Relaxed structures from a DFT study of a free-standing (101) film of 6 cation layers cut from rutile (P42/mnm) GeO2; 2×1 cell, with 2 H2O taken up on each face per 46 Å² cell

They can include metastable forms, forms that only their symmetry keeps from distorting, and reference structures, such as a clean host or a free molecule. Many lattices were held, and may come from another functional. Learned potentials proposed many of the starting structures, and made any amorphous part.

A film (24 Ge, 8 H and 52 O atoms), relaxed in r2SCAN+rVV10:
84
Lattice="8.8083 0 0 0 5.2593 0 0 0 30.1" pbc="T T F"
H 5.485 1.876 7.007
H 5.53 4.506 7.007
O 5.672 0.133 7.389
O 5.342 2.763 7.388
H 4.173 0.553 7.844
H 6.842 3.184 7.843
O 8.036 1.132 8.233
O 2.979 3.761 8.233
O 3.428 1.083 8.269
O 7.587 3.714 8.268
Ge 6.689 0.052 8.916
Ge 4.326 2.681 8.915
Ge 8.699 2.458 9.167
Ge 2.316 5.087 9.167
O 1.372 1.414 9.724
O 5.748 1.492 9.738
O 0.834 4.044 9.724
O 5.266 4.122 9.738
O 7.469 0.034 10.677
O 3.545 2.663 10.677
O 3.067 0.017 10.791
O 7.946 2.648 10.79
Ge 6.556 1.501 11.424
Ge 2.217 1.563 11.441
Ge 4.457 4.131 11.424
Ge 8.796 4.193 11.443
O 0.852 0.43 12.162
O 5.262 0.387 12.18
O 5.751 3.017 12.18
O 1.353 3.059 12.162
O 3.057 1.602 13.112
O 7.444 1.585 13.114
O 3.571 4.212 13.115
O 7.955 4.235 13.112
Ge 4.399 0.459 13.85
Ge 8.804 0.485 13.845
Ge 2.213 3.113 13.845
Ge 6.611 3.09 13.85
O 0.856 1.988 14.574
O 5.252 1.97 14.578
O 1.355 4.616 14.571
O 5.755 4.601 14.581
O 3.551 0.53 15.526
O 7.963 0.547 15.521
O 3.052 3.161 15.528
O 7.46 3.175 15.519
Ge 0.008 2.058 16.25
Ge 6.603 4.686 16.249
Ge 4.411 2.033 16.254
Ge 2.194 4.664 16.254
O 1.349 0.915 16.988
O 5.771 0.931 16.984
O 5.26 3.541 16.988
O 0.836 3.564 16.984
O 3.555 2.086 17.937
O 7.952 2.131 17.919
O 3.053 4.716 17.937
O 7.464 4.76 17.919
Ge 2.19 0.953 18.658
Ge 6.658 1.016 18.674
Ge 4.419 3.582 18.657
Ge 8.758 3.646 18.675
O 1.34 2.498 19.309
O 5.269 5.127 19.309
O 5.746 2.482 19.423
O 0.862 5.112 19.422
O 7.467 1.022 20.361
O 3.035 1.101 20.376
O 3.573 3.73 20.376
O 7.949 3.652 20.361
Ge 4.517 0.054 20.933
Ge 2.091 2.685 20.932
Ge 6.527 2.46 21.185
Ge 0.081 5.091 21.184
O 0.979 1.429 21.831
O 5.629 4.058 21.831
O 5.18 1.38 21.867
O 1.428 4.011 21.867
H 0.234 1.958 22.256
H 6.374 4.588 22.256
O 7.544 2.379 22.711
O 7.873 5.009 22.711
H 7.73 0.636 23.093
H 7.686 3.266 23.093

A film (24 Ge, 8 H and 52 O atoms), relaxed in r2SCAN+rVV10:
84
Lattice="8.8083 0 0 0 5.2593 0 0 0 30.3" pbc="T T F"
H 0.742 1.949 7.023
H 5.147 1.948 7.023
O 0.869 2.713 7.594
O 5.274 2.712 7.594
H 2.195 3.207 8.008
H 6.599 3.207 8.008
O 3.421 1.053 8.441
O 7.825 1.053 8.44
O 2.966 3.745 8.425
O 7.37 3.746 8.425
Ge 4.313 2.483 9.133
Ge 8.717 2.483 9.133
Ge 2.32 5.205 9.328
Ge 6.724 5.205 9.328
O 0.818 4.111 9.865
O 5.222 4.111 9.865
O 1.305 1.422 9.967
O 5.71 1.422 9.968
O 3.54 2.661 10.864
O 7.944 2.662 10.864
O 3.063 0.014 10.969
O 7.468 0.015 10.969
Ge 2.188 1.549 11.629
Ge 6.593 1.549 11.631
Ge 0.035 4.146 11.599
Ge 4.44 4.146 11.597
O 1.359 3.047 12.349
O 5.763 3.047 12.348
O 0.865 0.403 12.362
O 5.269 0.402 12.362
O 3.061 1.603 13.292
O 7.466 1.606 13.292
O 3.576 4.213 13.295
O 7.979 4.216 13.295
Ge 0.008 0.468 14.025
Ge 4.409 0.467 14.024
Ge 2.228 3.108 14.035
Ge 6.628 3.11 14.036
O 0.869 1.982 14.755
O 5.266 1.98 14.753
O 1.37 4.609 14.761
O 5.768 4.611 14.764
O 3.568 0.534 15.706
O 7.974 0.55 15.698
O 3.069 3.163 15.714
O 7.471 3.179 15.706
Ge 4.429 2.036 16.434
Ge 0.023 2.06 16.429
Ge 2.21 4.666 16.439
Ge 6.616 4.691 16.434
O 1.364 0.917 17.17
O 5.787 0.938 17.166
O 5.276 3.546 17.171
O 0.852 3.566 17.168
O 3.572 2.09 18.12
O 7.969 2.134 18.101
O 3.07 4.721 18.12
O 7.481 4.765 18.102
Ge 2.206 0.958 18.841
Ge 4.436 3.586 18.84
Ge 6.676 1.021 18.858
Ge 8.773 3.65 18.858
O 1.356 2.503 19.492
O 5.287 5.133 19.491
O 5.764 2.488 19.605
O 0.878 5.117 19.605
O 7.485 1.028 20.545
O 7.966 3.658 20.544
O 3.053 1.107 20.558
O 3.591 3.736 20.558
Ge 4.536 0.063 21.114
Ge 2.109 2.692 21.114
Ge 6.546 2.468 21.368
Ge 0.099 5.098 21.367
O 0.998 1.436 22.013
O 5.198 1.388 22.049
O 1.446 4.018 22.049
O 5.647 4.066 22.013
H 0.253 1.966 22.439
H 6.391 4.596 22.439
O 7.562 2.387 22.895
O 7.891 5.016 22.895
H 7.749 0.644 23.277
H 7.705 3.274 23.277
